Relaxed surfaces of Ni3Sn8 (P4/mmm)

Miller indices refer to the conventional cell with roughly a = 4.4 Å, c = 12.4 Å. A slab's termination, or an adsorbate's site, needn't be the most stable one. Unless it was free, the lattice is the bulk crystal's, which may come from another functional.

A (001) slab (3 Ni and 8 Sn atoms), relaxed in r2SCAN:
11
Lattice="4.3913 0 0 0 4.3913 0 0 0 23.6239" pbc="T T F"
Sn 2.196 0 7.163
Sn 0 2.196 7.163
Ni 2.196 2.196 8.847
Sn 2.196 0 10.273
Sn 0 2.196 10.273
Ni 0 0 11.812
Sn 2.196 0 13.351
Sn 0 2.196 13.351
Ni 2.196 2.196 14.777
Sn 2.196 0 16.461
Sn 0 2.196 16.461

A (001) slab with H added as an adsorbate (1 H, 6 Ni and 16 Sn atoms), relaxed in r2SCAN with the first 12 atoms held:
23
Lattice="4.3913 4.3913 0 -4.3913 4.3913 0 0 0 23.6239" pbc="T T F"
Sn 0 2.196 5.913
Sn -2.196 4.391 5.913
Sn 2.196 4.391 5.913
Sn 0 6.587 5.913
Ni -2.196 2.196 7.597
Ni 2.196 2.196 7.597
Sn 0 2.196 9.023
Sn -2.196 4.391 9.023
Sn 2.196 4.391 9.023
Sn 0 6.587 9.023
Ni 0 0 10.562
Ni 0 4.391 10.562
Sn -2.21 4.391 12.04
Sn 0.003 2.197 12.108
Sn 0.003 6.585 12.108
Sn 2.199 4.391 12.153
Ni -2.186 2.26 13.586
Ni -2.186 6.522 13.586
Sn 0.071 2.094 15.186
Sn -1.832 4.391 15.179
Sn 0.071 6.689 15.186
Sn 2.203 4.391 15.275
H -2.339 4.391 16.847

A (001) slab with H added as an adsorbate (1 H, 6 Ni and 16 Sn atoms), relaxed in r2SCAN with the first 12 atoms held:
23
Lattice="4.3913 4.3913 0 -4.3913 4.3913 0 0 0 23.6239" pbc="T T F"
Sn 0 2.196 5.913
Sn -2.196 4.391 5.913
Sn 2.196 4.391 5.913
Sn 0 6.587 5.913
Ni -2.196 2.196 7.597
Ni 2.196 2.196 7.597
Sn 0 2.196 9.023
Sn -2.196 4.391 9.023
Sn 2.196 4.391 9.023
Sn 0 6.587 9.023
Ni 0 0 10.562
Ni 0 4.391 10.562
Sn -0.02 2.185 12.082
Sn -2.206 4.371 12.082
Sn 2.19 4.391 12.12
Sn 0 6.581 12.12
Ni 2.174 2.174 13.488
Ni -2.183 2.208 13.62
Sn 0.102 2.347 15.202
Sn 2.263 4.395 15.235
Sn -2.044 4.493 15.202
Sn 0.003 6.655 15.235
H 0.931 0.931 16.292

A (001) slab (6 Ni and 16 Sn atoms), relaxed in r2SCAN with the first 12 atoms held:
22
Lattice="4.3913 4.3913 0 -4.3913 4.3913 0 0 0 23.6239" pbc="T T F"
Sn 0 2.196 5.913
Sn -2.196 4.391 5.913
Sn 2.196 4.391 5.913
Sn 0 6.587 5.913
Ni -2.196 2.196 7.597
Ni 2.196 2.196 7.597
Sn 0 2.196 9.023
Sn -2.196 4.391 9.023
Sn 2.196 4.391 9.023
Sn 0 6.587 9.023
Ni 0 0 10.562
Ni 0 4.391 10.562
Sn 0.003 2.195 12.1
Sn -2.195 4.391 12.102
Sn 2.196 4.391 12.103
Sn 0.003 6.587 12.1
Ni -2.195 2.196 13.525
Ni -2.195 6.586 13.525
Sn 0.002 2.2 15.208
Sn -2.191 4.391 15.21
Sn 2.204 4.391 15.211
Sn 0.002 6.583 15.208
